Relaxed structures from a DFT study of C on Si's site next to interstitial Cr in Si (Fd-3m)

They can include metastable forms, forms that only their symmetry keeps from distorting, and reference structures, such as a clean host or a free molecule. Many lattices were held, and may come from another functional. Learned potentials proposed many of the starting structures, and made any amorphous part.

A supercell with the defect (1 C, 1 Cr and 215 Si atoms, net moment 4 μB), relaxed in HSE06:
217
Lattice="16.3327 0 0 0 0 16.3327 0 -16.3327 0" pbc="T T T"
Si 0.611 -15.655 0.572
Si 14.336 -1.981 0.577
Si 6.124 -15.652 0.678
Si 3.402 -12.931 0.678
Si 8.811 -12.901 0.691
Si 14.266 -12.872 0.735
Si 0.674 -10.218 0.676
Si 6.104 -10.194 0.682
Si 11.556 -10.19 0.694
Si 3.395 -7.481 0.676
Si 8.841 -7.472 0.681
Si 14.292 -7.489 0.679
Si 0.68 -4.76 0.667
Si 6.129 -4.752 0.675
Si 11.574 -4.761 0.676
Si 3.4 -2.04 0.67
Si 8.877 -2.027 0.673
Si 11.446 -15.52 0.803
Si 4.759 -14.292 2.039
Si 15.64 -14.293 2.006
Si 2.038 -11.572 2.039
Si 15.648 -8.853 2.042
Si 4.748 -8.838 2.047
Si 2.033 -6.122 2.04
Si 7.481 -6.115 2.043
Si 12.934 -6.121 2.037
Si 4.761 -3.397 2.037
Si 10.213 -3.402 2.036
Si 15.661 -3.359 2.002
Si 1.992 -0.671 1.979
Si 7.493 -0.674 2.036
Si 12.924 -0.639 1.999
Si 7.456 -11.55 2.055
Si 12.911 -11.526 2.082
Si 10.199 -8.83 2.051
Si 10.1 -14.222 2.15
Si 3.373 -15.656 3.369
Si 14.29 -15.641 3.385
Si 0.674 -12.943 3.384
Si 6.105 -12.928 3.414
Si 11.558 -12.901 3.439
Si 3.391 -10.208 3.406
Si 8.839 -10.2 3.411
Si 14.284 -10.185 3.431
Si 0.676 -7.489 3.398
Si 6.121 -7.482 3.403
Si 11.568 -7.472 3.409
Si 3.403 -4.764 3.395
Si 8.847 -4.756 3.403
Si 14.291 -4.736 3.374
Si 0.682 -2.027 3.388
Si 6.129 -2.039 3.393
Si 11.577 -2.027 3.372
Si 8.79 -15.648 3.459
Si 15.649 -6.117 4.748
Si 12.931 -3.388 4.747
Si 4.755 -0.676 4.743
Si 2.035 -14.294 4.754
Si 7.444 -14.282 4.805
Si 12.928 -14.29 4.763
Si 4.747 -11.567 4.775
Si 10.194 -11.55 4.794
Si 15.648 -11.579 4.756
Si 2.032 -8.85 4.768
Si 7.479 -8.841 4.771
Si 12.924 -8.829 4.782
Si 4.761 -6.124 4.763
Si 10.207 -6.115 4.768
Si 2.041 -3.401 4.75
Si 7.487 -3.395 4.763
Si 10.214 -0.674 4.756
Si 15.647 -0.675 4.751
Si 0.679 -15.654 6.118
Si 11.572 -15.652 6.126
Si 3.39 -12.938 6.132
Si 8.835 -12.928 6.145
Si 14.292 -12.935 6.126
Si 0.675 -10.223 6.126
Si 6.12 -10.209 6.13
Si 11.567 -10.194 6.145
Si 3.402 -7.492 6.123
Si 8.847 -7.482 6.129
Si 14.295 -7.483 6.134
Si 0.684 -4.769 6.112
Si 6.129 -4.765 6.121
Si 11.574 -4.752 6.12
Si 3.41 -2.045 6.11
Si 8.856 -2.039 6.121
Si 14.294 -2.04 6.116
Si 6.098 -15.656 6.151
Si 4.741 -14.295 7.508
Si 10.211 -14.292 7.49
Si 15.652 -14.298 7.488
Si 2.028 -11.582 7.499
Si 7.475 -11.567 7.502
Si 12.931 -11.572 7.49
Si 4.759 -8.851 7.491
Si 15.645 -8.877 7.499
Si 10.203 -8.838 7.501
Si 2.041 -6.134 7.481
Si 7.487 -6.124 7.489
Si 12.93 -6.122 7.483
Si 4.771 -3.403 7.479
Si 10.213 -3.397 7.489
Si 15.657 -3.41 7.47
Si 2.051 -0.685 7.469
Si 7.506 -0.676 7.495
Si 12.937 -0.681 7.483
Si 11.572 -12.931 8.848
Si 3.4 -10.221 8.849
Si 0.684 -7.511 8.84
Si 6.127 -7.492 8.848
Si 3.412 -4.775 8.837
Si 8.854 -4.764 8.847
Si 14.302 -4.775 8.835
Si 0.701 -2.058 8.819
Si 6.14 -2.044 8.84
Si 3.384 -15.662 8.866
Si 8.88 -15.656 8.876
Si 14.299 -15.663 8.851
Si 0.67 -12.946 8.868
Si 6.118 -12.938 8.86
Si 14.293 -10.251 8.886
Si 8.844 -10.208 8.858
Si 11.574 -7.481 8.855
Si 11.58 -2.04 8.85
Si 2.014 -14.313 10.235
Si 7.495 -14.294 10.214
Si 12.936 -14.29 10.206
Si 4.751 -11.582 10.222
Si 10.211 -11.572 10.211
Si 2.036 -8.872 10.214
Si 12.929 -8.856 10.212
Si 7.482 -8.85 10.218
Si 4.769 -6.134 10.209
Si 10.21 -6.122 10.216
Si 15.657 -6.148 10.193
Si 2.056 -3.415 10.194
Si 7.499 -3.401 10.209
Si 12.937 -3.421 10.189
Si 4.78 -0.685 10.198
Si 15.685 -0.705 10.181
Si 15.632 -11.643 10.28
Si 10.271 -0.671 10.257
Si 0.707 -4.805 11.542
Si 3.431 -2.058 11.548
Si 14.349 -2.1 11.518
Si 0.649 -15.678 11.601
Si 6.131 -15.654 11.571
Si 11.678 -15.655 11.638
Si 3.381 -12.946 11.58
Si 8.865 -12.943 11.576
Si 0.669 -10.237 11.58
Si 6.124 -10.223 11.575
Si 11.574 -10.218 11.575
Si 3.41 -7.511 11.566
Si 8.851 -7.489 11.574
Si 14.295 -7.496 11.568
Si 6.138 -4.769 11.566
Si 11.582 -4.76 11.57
Si 8.862 -2.027 11.567
Si 14.283 -13.047 11.676
Si 4.762 -14.298 12.93
Si 10.244 -14.293 12.942
Si 1.97 -11.643 12.95
Si 7.494 -11.579 12.934
Si 12.924 -11.586 12.943
Si 4.751 -8.877 12.937
Si 10.208 -8.853 12.934
Si 15.648 -8.86 12.934
Si 2.056 -6.148 12.925
Si 7.501 -6.117 12.934
Si 12.934 -6.131 12.928
Si 15.687 -3.453 12.895
Si 4.779 -3.41 12.925
Si 10.247 -3.359 12.921
Si 2.069 -0.705 12.897
Si 7.499 -0.675 12.935
Si 13.257 -0.601 12.927
Si 15.488 -14.594 13.095
C 14.578 -16.011 14.004
Si 0.731 -2.1 14.233
Si 11.673 -1.981 14.246
Si 3.399 -15.663 14.284
Si 8.865 -15.641 14.292
Si 0.573 -13.047 14.299
Si 6.123 -12.935 14.291
Si 11.515 -12.872 14.316
Si 3.364 -10.251 14.289
Si 8.819 -10.185 14.299
Si 14.285 -10.219 14.297
Si 0.682 -7.496 14.288
Si 6.115 -7.483 14.288
Si 11.57 -7.489 14.291
Si 3.414 -4.775 14.28
Si 14.305 -4.771 14.278
Si 8.876 -4.736 14.291
Si 6.133 -2.04 14.288
Si 15.656 -0.601 15.325
Cr 13.143 -0.116 15.44
Si 2.044 -14.29 15.646
Si 10.213 -6.121 15.649
Si 15.654 -6.131 15.648
Si 2.061 -3.421 15.646
Si 12.942 -3.406 15.641
Si 4.766 -0.681 15.645
Si 7.487 -14.29 15.654
Si 4.759 -11.572 15.651
Si 15.639 -11.586 15.659
Si 10.167 -11.526 15.671
Si 2.038 -8.856 15.653
Si 7.467 -8.829 15.658
Si 12.928 -8.849 15.655
Si 4.767 -6.122 15.652
Si 7.502 -3.388 15.651
Si 10.251 -0.639 15.658
Si 12.788 -14.116 15.794
